Relaxed structures: amorphous SiO2/HfO2 with an oxide layer of 75% Sn and 25% Tl

Each slab has the added oxide between SiO2 below and HfO2 above. Learned potentials melted, quenched and relaxed it. DFT then relaxed only its middle, for up to 12 steps.

A slab (Hf24O109Si24Sn6Tl2), relaxed in r2SCAN:
165
Lattice="10.5 0 0 0 10.5 0 0 0 29" pbc="T T F"
O 6.931 1.698 5.068
O 6.355 4.455 5.298
O 7.755 9.486 5.292
O 8.863 3.273 5.417
O 6.727 7.056 5.567
Si 7.271 3.165 5.712
O 9.401 7.14 5.655
Si 6.895 0.259 5.87
O 0.881 2.665 5.905
O 5.298 10.439 5.872
O 4.234 6.1 5.982
Si 8.002 7.991 5.954
Si 5.842 5.8 6.113
O 1.516 6.285 6.121
O 3.029 1.208 6.49
O 3.01 3.944 6.512
Si 10.006 3.238 6.554
Si 2.876 5.554 6.706
Si 10.464 6.344 6.661
Si 2.219 2.569 6.824
O 10.113 4.796 7
Si 4.367 0.51 7.075
O 7.133 3.147 7.325
O 7.339 0.576 7.428
O 8.03 8.326 7.538
O 6.109 5.636 7.7
O 9.803 2.257 7.873
O 5.075 1.674 7.978
O 4.183 9.731 8.037
O 10.271 7.116 8.085
Si 6.678 1.872 8.195
O 2.779 5.827 8.306
O 1.797 2.549 8.404
Si 8.895 7.682 8.743
Si 0.332 2.471 9.119
Si 6.484 6.397 9.077
O 8.083 6.352 9.114
O 5.795 7.865 9.052
Si 4.521 8.829 9.396
O 7.023 2.238 9.696
Si 2.919 6.209 9.834
O 3.35 7.762 9.842
O 0.058 3.914 9.865
O 0.213 1.112 9.992
O 8.964 8.588 10.066
O 6.206 5.709 10.514
O 1.526 6.056 10.562
O 3.788 5.086 10.653
O 4.759 9.659 10.761
Si 0.281 5.138 10.936
O 9.77 6.403 11.228
Si 0.738 0.233 11.265
O 2.35 0.397 11.284
Si 6.979 2.534 11.268
Si 9.73 8.037 11.406
O 0.492 9.094 11.383
Si 5.165 5.011 11.497
O 8.286 3.326 11.726
O 5.653 3.447 11.713
O 6.982 1.014 11.864
O 0.49 4.347 12.346
Sn 3.554 9.781 12.385
O 10.485 0.968 12.495
O 8.995 8.195 12.828
O 4.932 5.754 12.934
Tl 2.821 2.974 12.978
O 3.457 7.96 13.149
Si 6.53 0.434 13.278
Sn 9.376 3.719 13.288
O 4.926 0.305 13.388
O 7.083 9.508 13.926
O 2.34 0.245 13.973
Si 4.027 6.702 13.995
O 8.294 5.132 14.094
Si 8.53 8.766 14.264
Sn 0.266 0.79 14.439
O 6.982 1.488 14.435
O 2.874 5.659 14.537
O 9.821 2.503 14.698
O 9.526 9.866 14.865
Tl 6.015 4.292 15.161
O 0.414 5.22 15.154
O 4.879 7.101 15.314
O 8.401 7.645 15.455
Si 1.924 5.143 15.789
Sn 9.125 5.725 15.802
Sn 2.951 0.289 15.908
Hf 6.2 0.555 16.009
O 1.223 1.285 16.101
O 4.621 9.736 16.056
O 4.697 1.879 16.198
O 1.933 9.095 16.241
O 2.353 3.657 16.275
O 8.065 4.357 16.806
O 1.967 6.096 17.103
Hf 5.04 8.022 17.12
O 6.811 9.392 17.165
O 9.818 6.712 17.491
O 7.011 1.397 17.585
O 6.664 6.877 17.651
Hf 1.266 8.057 17.689
O 10.019 9.24 17.743
O 3.004 1.149 17.824
O 9.844 1.641 17.823
Hf 1.262 2.579 17.807
O 4.645 5.067 17.802
Hf 8.297 8.195 17.929
Hf 4.445 2.972 18.001
Sn 8.294 2.931 18.241
O 0.067 4.097 18.207
O 3.334 7.797 18.16
O 6.258 3.513 18.697
O 2.779 3.721 18.897
Hf 3.146 5.791 19.009
O 4.973 9.54 19.013
Hf 6.499 5.482 19.149
Hf 10.084 0.172 19.228
O 1.45 9.475 19.243
Hf 6.596 0.232 19.273
Hf 9.957 5.604 19.286
O 8.21 9.559 19.439
Hf 3.206 10.434 19.394
O 8.341 4.419 19.587
O 1.253 6.652 19.625
O 8.314 6.913 19.642
O 1.221 1.516 19.679
O 4.787 1.551 19.667
O 8.289 1.558 19.796
O 4.873 6.548 19.82
O 3.062 0.367 21.373
O 6.564 0.368 21.373
O 10.06 0.361 21.37
O 3.056 5.616 21.371
O 6.563 5.618 21.368
O 10.065 5.611 21.369
O 3.063 2.892 21.562
O 6.562 2.894 21.559
O 10.062 2.887 21.565
O 3.062 8.142 21.562
O 6.562 8.144 21.56
O 10.063 8.139 21.562
Hf 8.311 7.026 21.85
Hf 1.312 1.773 21.854
Hf 4.812 1.777 21.854
Hf 8.311 1.774 21.855
Hf 1.311 7.022 21.855
Hf 4.81 7.028 21.852
Hf 3.062 4.36 22.953
Hf 6.562 4.361 22.95
Hf 10.062 4.359 22.953
Hf 3.062 9.609 22.955
Hf 6.563 9.61 22.953
Hf 10.062 9.608 22.953
O 1.31 0.399 23.325
O 4.812 0.402 23.325
O 8.312 0.401 23.329
O 1.309 5.65 23.33
O 4.81 5.652 23.321
O 8.311 5.652 23.321
O 1.313 3.208 23.38
O 4.812 3.211 23.38
O 8.309 3.211 23.38
O 1.312 8.458 23.381
O 4.813 8.46 23.381
O 8.311 8.46 23.377

A slab (Hf24O109Si24Sn6Tl2), relaxed in r2SCAN:
165
Lattice="10.5 0 0 0 10.5 0 0 0 29" pbc="T T F"
O 0.493 5.216 5.037
O 2.573 7.153 5.225
O 10.473 7.84 5.48
O 10.097 2.412 5.64
Si 1.056 6.641 5.662
O 5.292 7.533 5.744
O 3.752 9.564 5.777
O 7.954 8.522 5.89
Si 0.107 3.94 6.029
O 7.368 5.939 6.104
Si 3.743 7.962 6.077
O 5.491 1.182 6.243
Si 6.806 7.455 6.36
Si 9.496 8.738 6.432
O 10.063 10.273 6.367
O 2.925 1.389 6.516
Si 4.159 0.345 6.669
Si 9.605 1.288 6.749
O 1.523 3.655 6.733
O 8.011 1.134 6.777
O 6.892 3.44 6.897
O 9.396 4.462 6.966
Si 7.82 4.749 7.13
Si 6.64 1.864 7.174
O 1.114 6.364 7.254
Si 2.595 2.684 7.406
O 3.295 7.754 7.641
O 3.906 3.559 7.725
O 6.683 7.696 7.972
O 9.544 8.254 7.993
O 10.08 1.79 8.243
O 5.128 5.672 8.193
O 4.412 10.347 8.205
Si 2.109 6.927 8.386
O 7.615 5.301 8.648
O 6.284 1.548 8.74
O 2.072 2.208 8.842
Si 4.027 4.717 8.846
O 0.944 10.171 8.78
Si 6.416 6.373 8.856
O 2.69 5.605 9.076
Si 0.782 1.242 9.189
Si 0.08 8.824 9.159
Si 5.366 0.38 9.408
O 1.26 7.742 9.467
Tl 10.254 4.588 9.806
O 6.129 9.608 10.02
O 6.317 6.973 10.348
O 4.242 4.222 10.398
O 9.793 9.147 10.484
O 4.555 1.142 10.56
O 0.313 1.368 10.695
O 9.131 6.369 10.681
Si 6.399 8.425 11.104
O 7.715 8.969 11.924
Si 3.885 4.226 12.021
Si 9.328 9.058 12.023
Si 4.48 1.191 12.169
Si 10.141 1.437 12.18
Si 9.155 6.259 12.25
O 8.622 1.91 12.265
O 5.304 8.323 12.271
O 2.324 4.591 12.45
O 4.076 2.706 12.569
O 10.178 5.027 12.664
O 4.942 5.289 12.69
O 3.616 10.449 12.699
O 10.066 10.351 12.719
O 9.798 7.71 12.813
O 0.657 2.511 12.874
O 7.644 6.138 12.885
Tl 2.079 8.216 12.88
O 5.922 0.877 12.963
Si 0.915 4.09 13.21
O 6.868 3.797 13.538
Si 6.39 5.324 13.516
Hf 5.208 9.537 13.818
Hf 7.471 2.054 13.955
O 0.881 4.274 14.805
O 6.066 5.98 14.998
O 4.073 8.164 14.955
O 9.083 2.305 15.055
O 6.785 9.554 15.068
O 4.185 0.446 15.154
O 4.081 4.171 15.208
O 6.375 2.219 15.743
Sn 4.144 6.091 15.713
Sn 4.332 2.363 15.895
Sn 9.74 3.945 15.875
O 8.629 5.558 15.86
O 1.535 9.169 16.181
O 2.281 6.243 16.287
Sn 3.389 9.606 16.326
O 2.468 2.22 16.555
Sn 6.828 9.245 16.987
Hf 7.142 5.584 17.197
O 5.129 6.548 17.407
O 8.296 3.649 17.466
O 4.952 1.337 17.609
O 7.628 7.579 17.605
O 4.885 9.139 17.561
O 7.661 0.35 17.749
O 0.364 3.954 17.675
O 5.738 4.016 17.842
Hf 6.832 2.247 17.9
O 10.419 7.47 17.884
O 0.041 0.476 17.966
Hf 1.405 5.927 18.002
Sn 1.05 9.143 18.109
Hf 1.503 1.976 18.212
O 2.621 10.498 18.315
O 2.515 7.696 18.705
O 2.899 5.001 18.82
O 8.111 5.608 19.082
Hf 4.443 7.466 19.181
Hf 9.399 3.922 19.333
Hf 9.094 0.352 19.436
Hf 4.308 0.568 19.354
O 3.057 2.274 19.438
Hf 4.417 3.967 19.419
Hf 9.049 7.42 19.389
O 8.193 2.199 19.495
O 8.114 9.148 19.642
O 5.598 2.168 19.843
O 0.231 2.352 19.847
O 0.123 5.663 19.806
O 5.308 5.768 19.923
O 0.141 9.218 19.884
O 5.165 9.226 19.92
O 4.23 0.471 21.508
O 9.481 0.468 21.504
O 4.23 3.975 21.51
O 9.482 3.969 21.5
O 4.23 7.471 21.511
O 9.479 7.469 21.501
O 1.51 0.468 21.708
O 6.76 0.467 21.694
O 1.512 3.966 21.704
O 6.761 3.967 21.695
O 1.511 7.469 21.706
O 6.757 7.465 21.702
Hf 0.398 2.217 21.989
Hf 5.645 2.217 21.985
Hf 0.398 5.717 21.986
Hf 5.643 5.715 21.993
Hf 0.397 9.217 21.989
Hf 5.645 9.217 21.988
Hf 2.985 0.467 23.096
Hf 8.231 0.465 23.086
Hf 2.983 3.967 23.097
Hf 8.233 3.965 23.085
Hf 2.983 7.468 23.098
Hf 8.234 7.464 23.087
O 1.838 2.218 23.521
O 4.28 2.221 23.462
O 7.087 2.215 23.509
O 9.529 2.22 23.46
O 1.837 5.718 23.517
O 4.28 5.718 23.472
O 7.088 5.713 23.515
O 9.529 5.715 23.457
O 1.839 9.218 23.52
O 4.282 9.22 23.466
O 7.089 9.218 23.51
O 9.53 9.214 23.46

A slab (Hf24O109Si24Sn6Tl2), relaxed in r2SCAN:
165
Lattice="10.5 0 0 0 10.5 0 0 0 29" pbc="T T F"
O 1.396 0.926 5.072
O 4.021 1.155 5.113
O 2.792 8.955 5.118
O 6.609 2.054 5.267
O 0.823 3.657 5.377
Si 2.76 0.124 5.532
O 9.337 1.757 5.519
O 4.731 3.863 5.642
O 4.261 6.503 5.569
Si 0.438 2.083 5.762
Si 5.057 2.26 5.8
Si 2.963 7.455 5.949
O 1.676 6.366 5.966
O 9.622 5.495 6.178
Si 7.914 2.068 6.272
Si 0.707 5.04 6.315
Si 5.08 5.308 6.367
O 6.716 5.609 6.379
O 8.206 7.828 6.603
Si 8.201 5.135 6.948
O 8.079 3.522 6.976
O 2.84 0.066 7.151
O 0.707 1.94 7.344
O 5.08 1.998 7.412
O 3.342 8.028 7.426
O 7.493 1.018 7.463
O 5.368 9.921 7.726
O 1.086 4.467 7.828
O 7.59 8.282 7.781
O 4.499 5.243 7.896
Si 3.788 9.513 7.919
Si 6.01 0.874 8.142
O 8.447 5.785 8.405
Si 0.792 3.009 8.546
Si 7.779 7.158 8.971
O 9.82 2.773 9.257
Si 5.18 5.463 9.361
O 3.281 9.642 9.446
O 6.29 6.67 9.502
O 6.004 1.314 9.699
O 1.835 2.563 9.726
O 5.873 4.068 9.903
O 8.647 8.001 10.102
O 3.866 5.925 10.209
O 9.085 0.216 10.29
O 0.628 9.002 10.344
Si 9.306 1.846 10.489
Si 6.294 2.667 10.625
Si 2.175 9.429 10.617
Si 9.547 9.203 10.764
O 7.896 2.524 10.96
Si 1.64 1.939 11.242
O 2.153 0.377 11.348
O 2.951 8.249 11.433
Si 3.534 6.738 11.548
O 0.026 1.964 11.586
Tl 5.419 10.027 11.641
O 5.429 2.442 11.963
O 2.469 2.762 12.321
O 4.938 6.732 12.34
O 2.451 5.93 12.428
O 9.404 9.125 12.41
O 7.23 7.826 12.687
Sn 4.101 3.099 13.4
Si 5.911 7.274 13.483
Si 8.363 8.63 13.568
Si 2.202 6.301 13.987
O 1.805 7.893 14.126
O 5.237 8.634 14.126
Tl 9.26 3.455 14.243
O 7.521 9.886 14.272
O 1.055 5.267 14.481
O 6.399 6.259 14.615
O 3.61 6.066 14.775
O 8.788 7.7 14.818
Si 6.155 9.552 15.141
O 5.362 0.404 15.505
Si 1.633 8.586 15.595
O 0.523 9.768 15.61
O 2.374 1.581 15.774
O 9.252 5.323 16.121
Hf 7.728 6.55 16.139
O 2.997 9.172 16.325
Sn 0.735 5.377 16.433
O 6.421 8.598 16.438
O 10.099 2.714 16.536
Sn 4.256 5.697 16.63
O 1.388 7.286 16.579
Hf 3.789 0.63 16.709
Sn 0.67 1.007 16.658
O 6.141 4.995 16.856
O 2.544 4.541 16.976
O 8.034 7.487 18.013
O 2.137 0.235 18.128
O 4.32 2.132 18.108
O 4.353 7.292 18.121
O 10.192 0.162 18.192
O 7.803 2.293 18.297
O 4.557 9.938 18.345
O 0.403 5.157 18.394
O 7.969 4.757 18.526
O 0.966 2.506 18.63
Hf 9.555 3.362 18.59
Hf 6.261 3.604 18.609
Hf 2.715 8.681 18.573
Hf 6.184 8.665 18.573
O 4.41 4.668 18.662
O 7.693 9.986 18.68
Hf 9.451 8.846 18.814
Hf 2.742 3.406 18.852
O 0.811 8.105 18.862
Hf 0.919 0.819 19.905
Hf 4.406 0.748 19.999
Sn 7.841 0.978 20.015
Hf 4.411 6.113 20.035
Hf 0.784 6.278 20.047
O 6.228 7.152 19.957
O 6.056 1.977 20.095
Sn 7.942 5.994 20.071
O 2.712 7.182 20.068
O 9.58 1.997 20.163
O 9.452 7.28 20.247
O 2.755 1.939 20.287
O 2.508 4.706 20.391
O 6.2 4.658 20.422
O 2.645 9.838 20.379
O 9.654 4.693 20.471
O 5.936 9.819 20.458
O 9.696 9.937 20.499
O 0.859 0.555 22.095
O 4.369 0.555 22.097
O 7.859 0.555 22.098
O 0.864 5.806 22.095
O 4.367 5.804 22.096
O 7.861 5.805 22.096
O 0.864 3.275 22.284
O 4.366 3.274 22.286
O 7.868 3.275 22.288
O 0.86 8.526 22.299
O 4.363 8.525 22.296
O 7.858 8.524 22.297
Hf 2.615 4.389 22.573
Hf 6.116 4.392 22.573
Hf 9.615 4.39 22.575
Hf 2.611 9.637 22.58
Hf 6.111 9.642 22.585
Hf 9.608 9.638 22.582
Hf 0.862 1.802 23.678
Hf 4.364 1.803 23.68
Hf 7.864 1.804 23.682
Hf 0.86 7.049 23.685
Hf 4.362 7.05 23.685
Hf 7.858 7.049 23.686
O 2.612 0.503 24.052
O 6.112 0.507 24.061
O 9.609 0.504 24.054
O 2.612 2.945 24.098
O 6.114 2.949 24.099
O 9.616 2.947 24.104
O 2.611 5.75 24.051
O 6.113 5.752 24.055
O 9.612 5.752 24.053
O 2.611 8.193 24.107
O 6.109 8.196 24.114
O 9.607 8.193 24.109

A slab (Hf24O109Si24Sn6Tl2), relaxed in r2SCAN:
165
Lattice="10.5 0 0 0 10.5 0 0 0 29" pbc="T T F"
O 1.267 0.123 5.15
O 6.557 0.323 5.344
O 2.345 2.781 5.322
O 0.49 7.967 5.254
O 9.202 10.196 5.391
O 3.813 0.568 5.462
O 9.549 5.747 5.643
Si 0.176 9.542 5.722
Si 2.338 1.19 5.779
O 1.743 5.409 5.807
O 5.148 8.707 5.751
O 7.135 4.186 5.968
O 4.388 4.452 6.035
Si 0.481 6.482 6.04
Si 5.132 10.328 6.007
O 7.004 6.656 6.064
Si 2.765 4.144 6.177
Si 8.097 5.47 6.343
Si 7.849 10.387 6.275
Si 6.256 7.944 6.682
Si 5.749 4.013 6.858
O 7.51 8.94 6.946
O 0.181 9.492 7.336
O 1.971 1.234 7.363
O 5.652 2.505 7.412
O 7.8 0.941 7.537
O 5.297 0.058 7.633
O 0.517 6.892 7.614
O 2.685 3.723 7.747
O 8.501 5.274 7.919
O 5.387 7.601 8.013
Si 6.307 1.23 8.184
O 5.978 4.854 8.249
Si 0.326 8.301 8.404
Si 2.272 2.344 8.493
Si 7.358 5.256 9.05
O 1.658 8.69 9.25
O 3.475 1.665 9.403
O 1.022 2.638 9.495
O 9.62 8.299 9.499
O 7.189 6.772 9.611
Si 5.737 7.498 9.591
O 6.163 1.488 9.746
O 7.814 4.225 10.173
O 5.569 9.024 10.164
Si 4.71 1.772 10.457
O 0.892 0.368 10.67
O 4.916 6.636 10.741
Si 1.568 9.396 10.704
Si 0.413 1.909 10.824
O 9.294 2.144 10.925
O 4.566 3.234 11.07
Si 9.67 8.002 11.109
O 9.794 6.39 11.294
O 3.048 9.311 11.294
Si 8.292 3.36 11.444
Si 4.639 9.443 11.429
O 4.772 0.573 11.624
O 0.614 8.536 11.671
O 8.524 8.626 12.03
O 1.056 2.438 12.218
O 6.983 2.937 12.268
Si 5.426 6.8 12.313
O 9.22 4.189 12.491
O 7 6.55 12.466
O 1.202 5.059 12.632
Si 10.143 5.493 12.569
O 5.065 8.415 12.651
Sn 5.068 3.688 12.896
Si 1.63 3.589 13.229
O 4.748 5.656 13.282
Tl 7.155 0.678 13.445
O 3.165 3.274 13.465
Sn 8.053 7.658 13.772
O 9.722 6.34 13.957
Tl 2.749 0.313 14.109
O 5.573 2.55 14.386
O 8.751 9.322 14.634
O 0.87 3.617 14.687
O 6.744 7.025 15.127
O 0.659 0.687 15.412
O 1.589 7.274 15.707
Sn 10.495 6.061 15.938
O 4.842 0.473 15.986
Sn 10.443 2.503 16.037
Hf 5.301 6.148 16.105
O 4.367 8.136 16.08
Sn 9.91 9.738 16.148
O 3.942 4.402 16.151
Hf 5.135 2.662 16.285
O 6.46 4.349 16.448
O 9.428 4.343 16.354
O 8.9 1.259 16.477
O 9.323 7.523 16.603
Si 4.811 9.576 16.782
Hf 2.454 7.819 17.442
O 0.887 9.274 17.532
O 1.142 2.877 17.631
O 1.168 5.836 17.725
O 3.77 6.24 17.845
O 6.371 6.487 17.819
O 6.165 9.465 17.756
O 6.446 2.253 17.857
O 3.843 2.538 17.887
Hf 2.837 4.303 17.949
Sn 7.795 4.298 17.942
O 3.63 9.513 17.943
O 8.825 9.629 17.949
Hf 8.015 7.737 18.312
Hf 8.024 0.987 18.395
O 8.978 2.864 18.695
O 8.887 5.812 18.662
Hf 0.204 9.581 19.442
Hf 0.373 2.383 19.491
Hf 5.146 2.475 19.529
Hf 0.218 6.192 19.514
Hf 5.191 6.191 19.527
O 4.074 4.373 19.589
O 1.543 7.765 19.645
Hf 5.079 9.584 19.61
O 9.558 0.755 19.687
O 6.685 4.324 19.72
O 9.53 7.914 19.706
O 6.767 0.743 19.949
O 1.486 0.762 19.914
O 1.268 4.303 19.881
O 4.215 7.821 19.945
O 4.229 0.819 19.954
O 6.8 7.821 19.951
O 0.408 2.55 21.584
O 5.655 2.556 21.59
O 5.652 6.05 21.575
O 0.4 6.054 21.588
O 0.402 9.544 21.59
O 5.655 9.545 21.583
O 2.933 2.548 21.783
O 8.181 2.552 21.778
O 2.926 6.049 21.776
O 8.179 6.052 21.787
O 2.93 9.548 21.778
O 8.18 9.553 21.791
Hf 1.817 0.798 22.069
Hf 7.068 0.802 22.073
Hf 1.816 4.299 22.067
Hf 7.065 4.302 22.068
Hf 1.812 7.799 22.072
Hf 7.067 7.801 22.068
Hf 4.401 2.549 23.172
Hf 9.652 2.552 23.167
Hf 4.402 6.049 23.159
Hf 9.65 6.051 23.175
Hf 4.401 9.546 23.165
Hf 9.653 9.55 23.177
O 0.446 0.801 23.54
O 5.694 0.799 23.541
O 0.445 4.303 23.54
O 5.695 4.306 23.54
O 0.444 7.801 23.55
O 5.694 7.796 23.536
O 3.254 0.797 23.596
O 8.506 0.808 23.601
O 3.254 4.301 23.593
O 8.503 4.3 23.597
O 3.254 7.799 23.592
O 8.502 7.802 23.602

A slab (Hf24O109Si24Sn6Tl2), relaxed in r2SCAN:
165
Lattice="10.5 0 0 0 10.5 0 0 0 30" pbc="T T F"
O 7.506 3.908 5.43
O 5.923 6.235 5.62
O 10.264 2.8 5.707
Si 8.931 3.667 6.216
Si 6.281 4.722 6.191
O 3.517 6.931 6.249
O 1.143 0.468 6.338
O 2.437 2.69 6.344
O 4.933 3.802 6.263
O 5.306 8.948 6.262
O 9.44 5.187 6.526
Si 5.055 7.336 6.485
O 4.754 1.205 6.555
Si 0.943 2.064 6.623
O 1.452 8.335 6.744
Si 3.985 2.627 6.892
O 1.377 5.684 7.069
Si 4.836 10.209 7.22
Si 2.263 7.018 7.252
Si 1.723 9.815 7.322
O 8.547 2.899 7.599
O 3.308 9.922 7.648
O 6.855 5.044 7.68
Si 10.419 5.594 7.747
O 5.298 7.05 8.073
O 0.447 2.175 8.192
O 3.798 2.827 8.497
O 10.167 6.987 8.524
O 5.816 10.239 8.526
Si 6.586 6.3 8.665
O 7.691 7.498 8.73
O 1.031 9.946 8.744
Si 9.658 3 8.777
O 2.628 7.058 8.832
O 10.247 4.505 8.93
Si 9.069 7.621 9.516
O 9.29 9.182 9.854
Si 5.476 0.259 10.037
Si 4.21 2.252 9.961
O 3.854 0.63 10.139
O 5.829 1.887 10.122
Si 0.307 9.7 10.137
O 9.309 2.415 10.213
O 6.554 5.708 10.175
Si 2.148 7.283 10.359
O 0.986 8.363 10.745
O 8.992 6.654 10.831
O 3.536 3.217 11.045
O 1.599 5.874 10.97
O 0.293 0.455 11.136
O 3.412 7.901 11.147
O 6.063 9.759 11.157
Si 7.535 6.083 11.428
Si 10.245 1.949 11.47
O 0.984 2.981 11.713
O 6.973 7.419 12.133
Si 2.528 2.981 12.303
O 7.979 4.845 12.297
Si 6.243 8.806 12.467
Tl 0.338 5.906 12.574
Si 3.286 8.251 12.738
O 9.302 2.017 12.758
O 2.909 1.678 13.069
O 2.554 4.346 13.246
O 4.829 8.419 13.173
O 5.079 5.605 13.34
O 2.387 9.453 13.255
O 2.634 6.878 13.393
Sn 8.558 3.54 13.726
O 7.044 9.472 13.693
Si 3.55 5.537 13.754
O 9.747 5.083 14.396
O 6.906 3.081 14.533
O 4.976 0.328 14.616
Sn 2.946 0.41 14.6
Tl 0.056 8.958 14.614
O 0.887 0.614 15.046
Si 6.192 9.903 15.059
Sn 5.866 6.178 15.276
O 3.659 5.649 15.396
O 9.34 2.572 15.5
O 2.705 2.206 15.807
O 7.328 0.178 15.975
O 5.89 8.587 16.061
O 0.685 6.706 16.163
O 3.057 9.732 16.167
Sn 0.635 2.132 16.329
Hf 7.322 2.255 16.341
O 5.347 2.43 16.547
Hf 9.418 5.828 16.511
O 8.48 7.543 16.559
Hf 2.275 5.837 16.897
Si 3.832 2.443 16.973
O 0.71 4.178 16.988
O 7.82 4.304 16.995
O 3.502 3.975 17.47
Sn 7.562 9.105 17.58
O 3.126 7.452 17.725
Hf 3.914 9.394 17.851
O 3.58 1.308 18.131
O 9.025 10.283 18.174
O 0.59 1.818 18.327
O 5.86 10.135 18.309
O 7.395 2.05 18.421
O 9.508 5.618 18.483
O 5.739 5.452 18.689
O 2.079 5.587 18.908
Hf 7.425 4.121 18.963
Hf 0.549 4.038 19.126
O 2.408 9.587 19.139
O 7.607 7.868 19.283
Hf 3.958 4.278 19.403
Hf 9.3 1.105 19.631
O 9.249 3.201 19.624
O 5.572 3.106 19.724
O 4.511 8.22 19.692
Sn 5.898 1.101 19.772
O 2.313 3.139 19.843
Hf 2.473 7.483 19.837
Hf 2.277 1.025 19.86
O 0.538 7.901 19.866
Hf 5.918 6.909 20.07
Hf 9.439 6.864 20.107
O 7.615 5.544 20.534
O 7.587 0.421 20.557
O 0.469 0.483 20.57
O 4.137 0.57 20.576
O 0.27 5.354 20.637
O 4.03 5.851 20.601
O 2.307 1.621 22.216
O 5.807 1.625 22.216
O 9.308 1.62 22.217
O 2.305 6.869 22.2
O 5.803 6.873 22.199
O 9.309 6.869 22.203
O 2.307 4.339 22.401
O 5.808 4.344 22.403
O 9.31 4.339 22.399
O 2.306 9.594 22.407
O 5.808 9.598 22.411
O 9.306 9.594 22.407
Hf 0.557 0.208 22.699
Hf 4.057 0.208 22.698
Hf 7.558 0.209 22.7
Hf 0.559 5.456 22.682
Hf 4.056 5.455 22.681
Hf 7.56 5.455 22.68
Hf 2.307 2.871 23.798
Hf 5.809 2.873 23.798
Hf 9.309 2.873 23.797
Hf 2.306 8.115 23.789
Hf 5.806 8.116 23.789
Hf 9.306 8.117 23.79
O 0.56 1.574 24.175
O 4.058 1.574 24.174
O 7.558 1.576 24.175
O 0.557 4.018 24.216
O 4.056 4.016 24.214
O 7.56 4.018 24.213
O 0.56 6.82 24.159
O 4.055 6.818 24.157
O 7.555 6.821 24.153
O 0.555 9.261 24.22
O 4.055 9.26 24.218
O 7.557 9.261 24.222
